Relaxed structures from a DFT study of the Rh vacancy on Si-terminated MnP-type RhSi(001)

They can include metastable forms and reference structures, such as a clean host or a free molecule. Learned potentials proposed many of the starting structures, and made any amorphous part.

A slab (Rh47Si48), relaxed in r2SCAN with the first 40 atoms held:
95
Lattice="12.3592 0 0 6.1796 11.0889 0 0 0 24" pbc="T T F"
Si 3.862 4.525 6.5
Si 6.952 4.525 6.5
Si 10.042 4.525 6.5
Si 13.132 4.525 6.5
Si 6.952 10.07 6.5
Si 10.042 10.07 6.5
Si 13.132 10.07 6.5
Si 16.221 10.07 6.5
Rh 2.317 2.784 7.429
Rh 5.407 2.784 7.429
Rh 8.497 2.784 7.429
Rh 11.587 2.784 7.429
Rh 5.407 8.328 7.429
Rh 8.497 8.328 7.429
Rh 11.587 8.328 7.429
Rh 14.677 8.328 7.429
Rh 2.317 0.011 8.035
Rh 5.407 0.011 8.035
Rh 8.497 0.011 8.035
Rh 11.587 0.011 8.035
Rh 5.407 5.556 8.035
Rh 8.497 5.556 8.035
Rh 11.587 5.556 8.035
Rh 14.677 5.556 8.035
Si 3.862 1.753 8.964
Si 6.952 1.753 8.964
Si 10.042 1.753 8.964
Si 13.132 1.753 8.964
Si 6.952 7.298 8.964
Si 10.042 7.298 8.964
Si 13.132 7.298 8.964
Si 16.221 7.298 8.964
Si 2.317 3.791 9.689
Si 5.407 3.791 9.689
Si 8.497 3.791 9.689
Si 11.587 3.791 9.689
Si 5.407 9.336 9.689
Si 8.497 9.336 9.689
Si 11.587 9.336 9.689
Si 14.677 9.336 9.689
Rh 3.909 5.532 10.622
Rh 6.973 5.522 10.614
Rh 10.017 5.51 10.62
Rh 13.135 11.038 10.623
Rh 16.213 11.034 10.621
Rh 10.075 11.075 10.604
Rh 0.758 0.007 10.672
Rh 13.075 5.506 10.655
Rh 6.959 2.724 11.166
Rh 10.015 2.717 11.159
Rh 3.922 2.769 11.195
Rh 6.999 8.34 11.175
Rh 10.041 8.298 11.177
Rh 13.086 8.253 11.166
Rh 16.228 8.263 11.239
Rh 13.083 2.763 11.258
Si 2.338 1.158 12.011
Si 11.529 0.994 12.147
Si 14.643 6.482 12.123
Si 5.49 6.648 12.134
Si 8.486 6.616 12.148
Si 8.506 0.947 12.156
Si 5.407 1.023 12.156
Si 11.548 6.534 12.19
Si 6.938 4.456 12.839
Si 9.905 4.46 12.792
Si 4.039 4.556 12.787
Si 13.098 9.964 12.835
Si 10.007 10.109 12.889
Si 13.067 4.448 13.036
Si 16.191 9.825 13
Si 7.155 10.246 13.04
Rh 8.439 2.741 13.721
Rh 8.607 8.399 13.701
Rh 5.452 2.815 13.756
Rh 11.342 2.772 13.783
Rh 14.374 8.177 13.755
Rh 11.47 8.276 13.812
Rh 5.774 8.407 13.781
Rh 2.843 0.876 14.222
Rh 11.697 11.066 14.248
Rh 11.44 0.053 14.307
Rh 14.864 5.366 14.335
Rh 8.426 5.553 14.313
Rh 5.515 5.665 14.334
Rh 14.637 11.027 14.311
Rh 11.315 5.487 14.357
Si 13.169 1.671 14.525
Si 3.31 3.144 14.732
Si 16.287 7.402 14.69
Si 13.029 6.848 15.005
Si 6.929 1.605 15.15
Si 9.871 1.6 15.224
Si 9.928 7.184 15.237
Si 7.11 7.242 15.266

A slab (Rh47Si48), relaxed in r2SCAN with the first 40 atoms held:
95
Lattice="12.3592 0 0 6.1796 11.0889 0 0 0 24" pbc="T T F"
Si 3.862 4.525 6.5
Si 6.952 4.525 6.5
Si 10.042 4.525 6.5
Si 13.132 4.525 6.5
Si 6.952 10.07 6.5
Si 10.042 10.07 6.5
Si 13.132 10.07 6.5
Si 16.221 10.07 6.5
Rh 2.317 2.784 7.429
Rh 5.407 2.784 7.429
Rh 8.497 2.784 7.429
Rh 11.587 2.784 7.429
Rh 5.407 8.328 7.429
Rh 8.497 8.328 7.429
Rh 11.587 8.328 7.429
Rh 14.677 8.328 7.429
Rh 2.317 0.011 8.035
Rh 5.407 0.011 8.035
Rh 8.497 0.011 8.035
Rh 11.587 0.011 8.035
Rh 5.407 5.556 8.035
Rh 8.497 5.556 8.035
Rh 11.587 5.556 8.035
Rh 14.677 5.556 8.035
Si 3.862 1.753 8.964
Si 6.952 1.753 8.964
Si 10.042 1.753 8.964
Si 13.132 1.753 8.964
Si 6.952 7.298 8.964
Si 10.042 7.298 8.964
Si 13.132 7.298 8.964
Si 16.221 7.298 8.964
Si 2.317 3.791 9.689
Si 5.407 3.791 9.689
Si 8.497 3.791 9.689
Si 11.587 3.791 9.689
Si 5.407 9.336 9.689
Si 8.497 9.336 9.689
Si 11.587 9.336 9.689
Si 14.677 9.336 9.689
Rh 6.915 5.525 10.619
Rh 10.074 5.503 10.623
Rh 13.134 5.504 10.619
Rh 3.846 5.551 10.644
Rh 6.962 11.059 10.623
Rh 10.052 11.07 10.599
Rh 13.119 11.058 10.622
Rh 16.225 11.074 10.678
Rh 10.067 8.273 11.14
Rh 10.04 2.738 11.24
Rh 13.144 2.729 11.184
Rh 3.868 2.768 11.178
Rh 6.933 2.756 11.173
Rh 6.976 8.289 11.158
Rh 13.088 8.277 11.17
Rh 16.215 8.317 11.262
Si 2.346 1.044 12.133
Si 5.399 1.072 12.137
Si 8.511 6.519 12.102
Si 5.424 6.624 12.123
Si 14.639 6.623 12.128
Si 8.478 0.978 12.153
Si 11.606 0.99 12.163
Si 11.576 6.526 12.153
Si 3.845 4.522 12.843
Si 13.183 4.469 12.828
Si 7.075 10.035 12.818
Si 10.087 10.026 12.783
Si 12.982 10.031 12.82
Si 7.069 4.573 12.898
Si 9.868 4.457 12.968
Si 16.236 9.867 13.156
Rh 8.639 8.297 13.637
Rh 8.271 2.739 13.73
Rh 11.828 2.734 13.83
Rh 2.424 2.816 13.766
Rh 5.347 2.838 13.78
Rh 5.816 8.291 13.839
Rh 11.449 8.251 13.784
Rh 14.324 8.358 13.786
Rh 2.42 0.009 14.303
Rh 5.333 0.016 14.32
Rh 11.596 5.459 14.29
Rh 5.379 5.597 14.274
Rh 14.645 5.634 14.293
Rh 17.957 11.062 14.337
Rh 8.314 0.007 14.359
Si 10.046 1.539 14.618
Si 16.232 7.464 14.652
Si 7.369 6.7 14.76
Si 9.838 6.801 14.928
Si 0.946 1.613 15.185
Si 3.889 1.649 15.221
Si 6.782 1.635 15.215
Si 12.983 7.137 15.217

A slab (Rh47Si48), relaxed in r2SCAN with the first 40 atoms held:
95
Lattice="12.3592 0 0 6.1796 11.0889 0 0 0 24" pbc="T T F"
Si 3.862 4.525 6.5
Si 6.952 4.525 6.5
Si 10.042 4.525 6.5
Si 13.132 4.525 6.5
Si 6.952 10.07 6.5
Si 10.042 10.07 6.5
Si 13.132 10.07 6.5
Si 16.221 10.07 6.5
Rh 2.317 2.784 7.429
Rh 5.407 2.784 7.429
Rh 8.497 2.784 7.429
Rh 11.587 2.784 7.429
Rh 5.407 8.328 7.429
Rh 8.497 8.328 7.429
Rh 11.587 8.328 7.429
Rh 14.677 8.328 7.429
Rh 2.317 0.011 8.035
Rh 5.407 0.011 8.035
Rh 8.497 0.011 8.035
Rh 11.587 0.011 8.035
Rh 5.407 5.556 8.035
Rh 8.497 5.556 8.035
Rh 11.587 5.556 8.035
Rh 14.677 5.556 8.035
Si 3.862 1.753 8.964
Si 6.952 1.753 8.964
Si 10.042 1.753 8.964
Si 13.132 1.753 8.964
Si 6.952 7.298 8.964
Si 10.042 7.298 8.964
Si 13.132 7.298 8.964
Si 16.221 7.298 8.964
Si 2.317 3.791 9.689
Si 5.407 3.791 9.689
Si 8.497 3.791 9.689
Si 11.587 3.791 9.689
Si 5.407 9.336 9.689
Si 8.497 9.336 9.689
Si 11.587 9.336 9.689
Si 14.677 9.336 9.689
Rh 6.969 0.006 10.644
Rh 3.852 5.514 10.623
Rh 10.055 5.514 10.623
Rh 13.121 5.526 10.599
Rh 6.92 11.048 10.624
Rh 16.219 11.048 10.619
Rh 10.079 11.07 10.619
Rh 6.949 5.53 10.678
Rh 13.106 2.728 11.14
Rh 3.839 2.745 11.158
Rh 10.086 2.732 11.17
Rh 6.954 8.283 11.241
Rh 10.062 8.3 11.173
Rh 13.126 8.312 11.178
Rh 16.209 8.274 11.184
Rh 6.959 2.772 11.262
Si 2.303 0.975 12.102
Si 5.391 1.08 12.123
Si 8.535 1.079 12.128
Si 11.595 6.617 12.137
Si 14.648 6.588 12.133
Si 11.597 0.981 12.154
Si 5.388 6.535 12.163
Si 8.516 6.523 12.153
Si 3.74 4.49 12.819
Si 10.19 4.487 12.821
Si 13.086 4.481 12.784
Si 16.169 10.013 12.828
Si 13.15 10.066 12.843
Si 9.926 10.119 12.898
Si 7.123 10 12.969
Si 6.938 4.322 13.155
Rh 2.175 2.753 13.637
Rh 8.725 8.285 13.729
Rh 4.998 2.745 13.839
Rh 11.724 2.707 13.785
Rh 8.849 2.813 13.786
Rh 5.164 8.279 13.83
Rh 11.647 8.383 13.781
Rh 14.569 8.36 13.766
Rh 5.438 0.052 14.276
Rh 8.529 0.089 14.293
Rh 5.218 5.518 14.337
Rh 11.66 5.56 14.32
Rh 14.575 5.552 14.303
Rh 17.756 11.004 14.291
Rh 8.678 5.553 14.358
Si 6.948 7.088 14.617
Si 6.941 1.92 14.654
Si 3.444 1.151 14.756
Si 0.976 1.257 14.928
Si 10.189 1.592 15.218
Si 10.212 7.179 15.216
Si 13.104 7.192 15.221
Si 16.047 7.157 15.186

A slab (Rh47Si48), relaxed in r2SCAN with the first 40 atoms held:
95
Lattice="12.3592 0 0 6.1796 11.0889 0 0 0 24" pbc="T T F"
Si 3.862 4.525 6.5
Si 6.952 4.525 6.5
Si 10.042 4.525 6.5
Si 13.132 4.525 6.5
Si 6.952 10.07 6.5
Si 10.042 10.07 6.5
Si 13.132 10.07 6.5
Si 16.221 10.07 6.5
Rh 2.317 2.784 7.429
Rh 5.407 2.784 7.429
Rh 8.497 2.784 7.429
Rh 11.587 2.784 7.429
Rh 5.407 8.328 7.429
Rh 8.497 8.328 7.429
Rh 11.587 8.328 7.429
Rh 14.677 8.328 7.429
Rh 2.317 0.011 8.035
Rh 5.407 0.011 8.035
Rh 8.497 0.011 8.035
Rh 11.587 0.011 8.035
Rh 5.407 5.556 8.035
Rh 8.497 5.556 8.035
Rh 11.587 5.556 8.035
Rh 14.677 5.556 8.035
Si 3.862 1.753 8.964
Si 6.952 1.753 8.964
Si 10.042 1.753 8.964
Si 13.132 1.753 8.964
Si 6.952 7.298 8.964
Si 10.042 7.298 8.964
Si 13.132 7.298 8.964
Si 16.221 7.298 8.964
Si 2.317 3.791 9.689
Si 5.407 3.791 9.689
Si 8.497 3.791 9.689
Si 11.587 3.791 9.689
Si 5.407 9.336 9.689
Si 8.497 9.336 9.689
Si 11.587 9.336 9.689
Si 14.677 9.336 9.689
Rh 3.837 5.514 10.629
Rh 10.069 5.518 10.612
Rh 13.123 5.537 10.629
Rh 6.963 11.047 10.624
Rh 10.031 11.058 10.631
Rh 16.239 11.051 10.63
Rh 6.95 0.009 10.667
Rh 6.925 5.506 10.677
Rh 3.817 2.739 11.167
Rh 10.079 2.727 11.171
Rh 13.128 2.74 11.164
Rh 6.912 8.267 11.159
Rh 10.063 8.295 11.201
Rh 13.149 8.329 11.184
Rh 16.223 8.281 11.201
Rh 6.969 2.758 11.263
Si 11.615 0.998 12.15
Si 5.365 1.061 12.135
Si 8.546 1.061 12.135
Si 8.49 6.554 12.101
Si 14.652 6.621 12.146
Si 2.308 1.003 12.163
Si 5.381 6.551 12.155
Si 11.596 6.65 12.159
Si 10.241 4.507 12.727
Si 3.706 4.496 12.806
Si 13.119 4.503 12.846
Si 6.959 9.97 12.85
Si 10.064 10.013 12.895
Si 16.267 10.011 12.873
Si 13.142 10.079 12.905
Si 6.994 4.382 13.087
Rh 8.431 8.326 13.62
Rh 11.684 8.423 13.723
Rh 2.202 2.785 13.761
Rh 5.066 2.827 13.78
Rh 11.711 2.756 13.751
Rh 5.419 8.26 13.832
Rh 14.703 8.392 13.787
Rh 8.889 2.949 13.858
Rh 5.365 0.115 14.327
Rh 8.572 0.134 14.312
Rh 5.253 5.527 14.306
Rh 11.611 5.588 14.314
Rh 14.624 5.615 14.32
Rh 17.819 11.044 14.323
Rh 8.483 11.059 14.332
Si 6.974 1.893 14.546
Si 7.28 6.621 14.562
Si 9.216 5.224 14.814
Si 13.064 7.232 15.14
Si 3.71 1.625 15.207
Si 10.245 1.6 15.237
Si 13.142 1.572 15.21
Si 16.181 7.2 15.173

A slab (Rh47Si48), relaxed in r2SCAN with the first 40 atoms held:
95
Lattice="12.3592 0 0 6.1796 11.0889 0 0 0 24" pbc="T T F"
Si 3.862 4.525 6.5
Si 6.952 4.525 6.5
Si 10.042 4.525 6.5
Si 13.132 4.525 6.5
Si 6.952 10.07 6.5
Si 10.042 10.07 6.5
Si 13.132 10.07 6.5
Si 16.221 10.07 6.5
Rh 2.317 2.784 7.429
Rh 5.407 2.784 7.429
Rh 8.497 2.784 7.429
Rh 11.587 2.784 7.429
Rh 5.407 8.328 7.429
Rh 8.497 8.328 7.429
Rh 11.587 8.328 7.429
Rh 14.677 8.328 7.429
Rh 2.317 0.011 8.035
Rh 5.407 0.011 8.035
Rh 8.497 0.011 8.035
Rh 11.587 0.011 8.035
Rh 5.407 5.556 8.035
Rh 8.497 5.556 8.035
Rh 11.587 5.556 8.035
Rh 14.677 5.556 8.035
Si 3.862 1.753 8.964
Si 6.952 1.753 8.964
Si 10.042 1.753 8.964
Si 13.132 1.753 8.964
Si 6.952 7.298 8.964
Si 10.042 7.298 8.964
Si 13.132 7.298 8.964
Si 16.221 7.298 8.964
Si 2.317 3.791 9.689
Si 5.407 3.791 9.689
Si 8.497 3.791 9.689
Si 11.587 3.791 9.689
Si 5.407 9.336 9.689
Si 8.497 9.336 9.689
Si 11.587 9.336 9.689
Si 14.677 9.336 9.689
Rh 6.96 5.518 10.628
Rh 10.036 5.53 10.625
Rh 6.909 11.063 10.618
Rh 10.08 11.074 10.621
Rh 13.152 11.055 10.631
Rh 16.22 11.053 10.628
Rh 3.891 5.518 10.688
Rh 13.1 5.519 10.69
Rh 10.031 2.746 11.148
Rh 6.972 2.739 11.166
Rh 13.107 2.735 11.195
Rh 6.971 8.298 11.192
Rh 10.035 8.307 11.204
Rh 13.081 8.3 11.192
Rh 16.276 8.298 11.184
Rh 3.828 2.753 11.273
Si 2.307 1.038 12.038
Si 14.689 6.661 12.016
Si 5.443 1.033 12.124
Si 11.568 1.028 12.135
Si 8.497 6.611 12.145
Si 8.515 1.01 12.154
Si 5.439 6.586 12.17
Si 11.561 6.593 12.183
Si 7 4.475 12.837
Si 9.985 4.495 12.816
Si 13.012 4.416 12.879
Si 6.913 10.032 12.876
Si 10.068 10.048 12.886
Si 13.121 10.022 12.898
Si 16.296 10.017 12.9
Si 3.854 4.506 12.989
Rh 5.576 2.782 13.739
Rh 11.403 2.792 13.695
Rh 14.697 8.299 13.69
Rh 8.524 2.786 13.753
Rh 5.447 8.334 13.803
Rh 11.588 8.308 13.847
Rh 8.504 8.408 13.768
Si 3.354 2.317 14.116
Rh 2.276 0.196 14.21
Rh 5.441 0.048 14.267
Rh 11.616 0.112 14.322
Rh 5.555 5.611 14.345
Rh 8.503 5.601 14.305
Rh 14.726 11.076 14.309
Rh 11.479 5.569 14.362
Rh 14.454 4.365 14.628
Si 15.805 6.486 14.691
Si 13.352 2.153 14.766
Si 13.426 6.707 14.808
Si 7.012 1.618 15.133
Si 9.997 1.609 15.224
Si 7.01 7.236 15.193
Si 10 7.204 15.191

A slab (Rh47Si48), relaxed in r2SCAN with the first 40 atoms held:
95
Lattice="12.3592 0 0 6.1796 11.0889 0 0 0 24" pbc="T T F"
Si 3.862 4.525 6.5
Si 6.952 4.525 6.5
Si 10.042 4.525 6.5
Si 13.132 4.525 6.5
Si 6.952 10.07 6.5
Si 10.042 10.07 6.5
Si 13.132 10.07 6.5
Si 16.221 10.07 6.5
Rh 2.317 2.784 7.429
Rh 5.407 2.784 7.429
Rh 8.497 2.784 7.429
Rh 11.587 2.784 7.429
Rh 5.407 8.328 7.429
Rh 8.497 8.328 7.429
Rh 11.587 8.328 7.429
Rh 14.677 8.328 7.429
Rh 2.317 0.011 8.035
Rh 5.407 0.011 8.035
Rh 8.497 0.011 8.035
Rh 11.587 0.011 8.035
Rh 5.407 5.556 8.035
Rh 8.497 5.556 8.035
Rh 11.587 5.556 8.035
Rh 14.677 5.556 8.035
Si 3.862 1.753 8.964
Si 6.952 1.753 8.964
Si 10.042 1.753 8.964
Si 13.132 1.753 8.964
Si 6.952 7.298 8.964
Si 10.042 7.298 8.964
Si 13.132 7.298 8.964
Si 16.221 7.298 8.964
Si 2.317 3.791 9.689
Si 5.407 3.791 9.689
Si 8.497 3.791 9.689
Si 11.587 3.791 9.689
Si 5.407 9.336 9.689
Si 8.497 9.336 9.689
Si 11.587 9.336 9.689
Si 14.677 9.336 9.689
Rh 3.878 0.015 10.646
Rh 6.923 5.524 10.623
Rh 10.07 5.532 10.618
Rh 13.131 5.507 10.619
Rh 16.218 11.037 10.629
Rh 6.921 11.057 10.624
Rh 13.153 11.055 10.62
Rh 3.844 5.519 10.666
Rh 10.042 2.734 11.165
Rh 13.07 2.73 11.164
Rh 3.87 2.759 11.246
Rh 7.01 2.754 11.169
Rh 6.948 8.292 11.165
Rh 10.068 8.326 11.156
Rh 13.114 8.278 11.173
Rh 16.216 8.261 11.236
Si 2.279 1.048 12.114
Si 5.467 1.086 12.118
Si 5.416 6.535 12.148
Si 8.504 6.591 12.086
Si 11.57 6.593 12.143
Si 8.527 0.974 12.162
Si 11.543 0.98 12.172
Si 14.653 6.547 12.155
Si 13.041 4.487 12.804
Si 13.067 10.037 12.841
Si 6.98 10.054 12.846
Si 9.927 4.525 12.881
Si 7.235 4.572 12.916
Si 10.1 10.111 12.864
Si 16.217 9.843 12.985
Si 3.842 4.276 13.093
Rh 8.631 8.382 13.643
Rh 8.63 2.74 13.712
Rh 1.966 2.79 13.766
Rh 5.806 2.835 13.766
Rh 11.454 2.752 13.774
Rh 5.793 8.23 13.823
Rh 11.469 8.323 13.785
Rh 14.357 8.295 13.79
Rh 2.305 0.08 14.304
Rh 5.471 0.109 14.322
Rh 5.438 5.537 14.295
Rh 11.566 5.523 14.299
Rh 14.585 5.571 14.304
Rh 14.663 11.03 14.332
Rh 17.751 11.001 14.336
Si 3.89 1.901 14.577
Si 16.237 7.33 14.628
Si 7.405 6.704 14.703
Si 9.851 6.912 14.943
Si 10.04 1.513 15.191
Si 7.113 1.633 15.237
Si 12.974 1.583 15.18
Si 12.971 7.157 15.242

A slab (Rh47Si48), relaxed in r2SCAN with the first 40 atoms held:
95
Lattice="12.3592 0 0 6.1796 11.0889 0 0 0 24" pbc="T T F"
Si 3.862 4.525 6.5
Si 6.952 4.525 6.5
Si 10.042 4.525 6.5
Si 13.132 4.525 6.5
Si 6.952 10.07 6.5
Si 10.042 10.07 6.5
Si 13.132 10.07 6.5
Si 16.221 10.07 6.5
Rh 2.317 2.784 7.429
Rh 5.407 2.784 7.429
Rh 8.497 2.784 7.429
Rh 11.587 2.784 7.429
Rh 5.407 8.328 7.429
Rh 8.497 8.328 7.429
Rh 11.587 8.328 7.429
Rh 14.677 8.328 7.429
Rh 2.317 0.011 8.035
Rh 5.407 0.011 8.035
Rh 8.497 0.011 8.035
Rh 11.587 0.011 8.035
Rh 5.407 5.556 8.035
Rh 8.497 5.556 8.035
Rh 11.587 5.556 8.035
Rh 14.677 5.556 8.035
Si 3.862 1.753 8.964
Si 6.952 1.753 8.964
Si 10.042 1.753 8.964
Si 13.132 1.753 8.964
Si 6.952 7.298 8.964
Si 10.042 7.298 8.964
Si 13.132 7.298 8.964
Si 16.221 7.298 8.964
Si 2.317 3.791 9.689
Si 5.407 3.791 9.689
Si 8.497 3.791 9.689
Si 11.587 3.791 9.689
Si 5.407 9.336 9.689
Si 8.497 9.336 9.689
Si 11.587 9.336 9.689
Si 14.677 9.336 9.689
Rh 3.893 0.019 10.638
Rh 6.964 5.501 10.605
Rh 10.038 5.52 10.596
Rh 13.112 5.542 10.648
Rh 13.147 11.038 10.642
Rh 16.21 11.037 10.617
Rh 6.919 11.077 10.595
Rh 3.897 5.511 10.67
Rh 6.997 2.71 11.158
Rh 10.029 2.719 11.159
Rh 13.08 2.769 11.165
Rh 6.945 8.29 11.172
Rh 10.002 8.337 11.171
Rh 13.132 8.281 11.243
Rh 16.265 8.253 11.164
Rh 3.9 2.769 11.273
Si 5.456 1.011 12.137
Si 11.583 1.02 12.137
Si 2.271 1.054 12.112
Si 8.507 6.601 12.114
Si 11.521 6.648 12.114
Si 8.495 0.956 12.173
Si 5.447 6.526 12.182
Si 14.714 6.519 12.152
Si 7.127 4.458 12.771
Si 10.063 4.471 12.807
Si 12.97 4.528 12.845
Si 16.306 9.98 12.8
Si 7.066 10.112 12.882
Si 9.781 10.179 12.929
Si 13.131 9.839 13.034
Si 3.901 4.418 13.102
Rh 8.655 2.735 13.75
Rh 1.989 2.788 13.718
Rh 8.385 8.349 13.685
Rh 5.796 2.778 13.781
Rh 11.5 2.764 13.755
Rh 5.563 8.286 13.806
Rh 15.015 8.275 13.778
Rh 11.185 8.421 13.773
Rh 5.39 0.069 14.292
Rh 5.706 5.475 14.344
Rh 8.572 5.538 14.294
Rh 14.493 5.577 14.326
Rh 11.451 5.681 14.293
Rh 14.756 11.015 14.325
Rh 17.727 11.051 14.307
Si 3.852 1.833 14.486
Si 13.061 7.476 14.613
Si 4.016 6.879 14.948
Si 0.798 1.41 15.006
Si 7.134 1.537 15.157
Si 10.069 1.578 15.229
Si 7.087 7.173 15.261
Si 9.857 7.242 15.273

A slab (Rh71Si72), relaxed in r2SCAN with the first 60 atoms held:
143
Lattice="9.2694 -11.0889 0 9.2694 11.0889 0 0 0 24" pbc="T T F"
Si 6.952 -6.563 6.5
Si 10.042 -6.563 6.5
Si 3.862 -1.019 6.5
Si 6.952 -1.019 6.5
Si 10.042 -1.019 6.5
Si 13.132 -1.019 6.5
Si 16.221 -1.019 6.5
Si 3.862 4.526 6.5
Si 6.952 4.525 6.5
Si 10.042 4.525 6.5
Si 13.132 4.525 6.5
Si 10.042 10.07 6.5
Rh 8.497 -8.305 7.429
Rh 11.587 -8.305 7.429
Rh 2.317 -2.761 7.429
Rh 5.407 -2.761 7.429
Rh 8.497 -2.761 7.429
Rh 11.587 -2.761 7.429
Rh 14.677 -2.761 7.429
Rh 5.407 2.784 7.429
Rh 8.497 2.784 7.429
Rh 11.587 2.784 7.429
Rh 14.677 2.784 7.429
Rh 8.497 8.328 7.429
Rh 5.407 -5.533 8.035
Rh 8.497 -5.533 8.035
Rh 11.587 -5.533 8.035
Rh 2.317 0.011 8.035
Rh 5.407 0.011 8.035
Rh 8.497 0.011 8.035
Rh 11.587 0.012 8.035
Rh 14.677 0.011 8.035
Rh 17.766 0.011 8.035
Rh 5.407 5.556 8.035
Rh 8.497 5.556 8.035
Rh 11.587 5.556 8.035
Si 10.042 -9.336 8.964
Si 3.862 -3.791 8.964
Si 6.952 -3.791 8.964
Si 10.042 -3.791 8.964
Si 13.132 -3.791 8.964
Si 3.862 1.753 8.964
Si 6.952 1.753 8.964
Si 10.042 1.753 8.964
Si 13.132 1.753 8.964
Si 16.221 1.753 8.964
Si 6.952 7.298 8.964
Si 10.042 7.298 8.964
Si 8.497 -7.298 9.689
Si 11.587 -7.298 9.689
Si 2.317 -1.753 9.689
Si 5.407 -1.753 9.689
Si 8.497 -1.753 9.689
Si 11.587 -1.753 9.689
Si 14.677 -1.753 9.689
Si 5.407 3.791 9.689
Si 8.497 3.791 9.689
Si 11.587 3.791 9.689
Si 14.677 3.791 9.689
Si 8.497 9.336 9.689
Rh 0.703 -0.002 10.604
Rh 3.885 -0.02 10.614
Rh 10.058 -0.039 10.627
Rh 13.151 -0.032 10.61
Rh 16.189 -0.028 10.627
Rh 6.974 5.51 10.641
Rh 10.043 5.515 10.614
Rh 13.122 5.529 10.616
Rh 10.015 -5.569 10.69
Rh 13.177 -5.589 10.679
Rh 6.921 -5.538 10.664
Rh 6.98 -0.026 10.679
Rh 3.814 -2.777 11.181
Rh 10.051 -2.804 11.161
Rh 13.198 -2.815 11.159
Rh 3.895 2.727 11.203
Rh 6.988 2.727 11.164
Rh 10.055 2.723 11.184
Rh 13.117 2.751 11.18
Rh 16.183 2.771 11.183
Rh 6.956 8.277 11.206
Rh 10.017 8.307 11.181
Rh 10.05 -8.315 11.278
Rh 6.93 -2.76 11.298
Si 11.611 -4.48 12.038
Si 2.288 1.081 12.017
Si 8.434 -10.023 12.109
Si 5.349 -4.434 12.137
Si 11.62 1.035 12.137
Si 11.565 6.602 12.135
Si 8.478 -4.469 12.155
Si 14.722 -4.55 12.194
Si 5.433 0.969 12.152
Si 8.523 0.956 12.188
Si 14.666 1.051 12.15
Si 8.515 6.579 12.155
Si 10.223 -1.091 12.811
Si 13.227 -1.082 12.82
Si 3.657 -1.002 12.813
Si 10.068 4.465 12.826
Si 13.094 4.524 12.834
Si 9.958 10.086 12.837
Si 6.818 -6.566 12.877
Si 16.174 -1.088 12.897
Si 3.983 4.394 12.879
Si 7.065 4.442 12.857
Si 10.04 -6.553 12.979
Si 6.95 -1.172 13.249
Rh 8.264 -8.263 13.744
Rh 11.781 -2.811 13.666
Rh 5.614 2.746 13.719
Rh 11.401 8.393 13.736
Rh 14.706 -2.82 13.829
Rh 5.016 -2.669 13.81
Rh 8.643 2.719 13.81
Rh 11.619 2.805 13.769
Rh 14.55 2.827 13.763
Rh 8.486 8.338 13.8
Rh 8.928 -2.806 13.862
Si 10.485 -8.703 14.134
Rh 17.668 0.084 14.235
Rh 2.183 0.267 14.212
Rh 8.337 -5.464 14.305
Rh 5.273 -5.396 14.303
Rh 11.725 0.007 14.306
Rh 14.649 0.044 14.335
Rh 5.08 0.1 14.323
Rh 8.578 5.539 14.325
Rh 11.555 5.592 14.308
Rh 8.811 -0.059 14.368
Rh 5.528 5.5 14.378
Rh 11.791 -6.708 14.627
Si 6.933 -3.572 14.644
Si 10.478 -4.529 14.697
Si 7.015 1.264 14.829
Si 3.609 2.166 14.772
Si 12.889 -4.425 14.876
Si 10.215 1.621 15.217
Si 16.137 1.683 15.159
Si 7.004 7.131 15.16
Si 10.026 7.186 15.233
Si 3.648 -3.844 15.26
Si 13.13 1.652 15.255
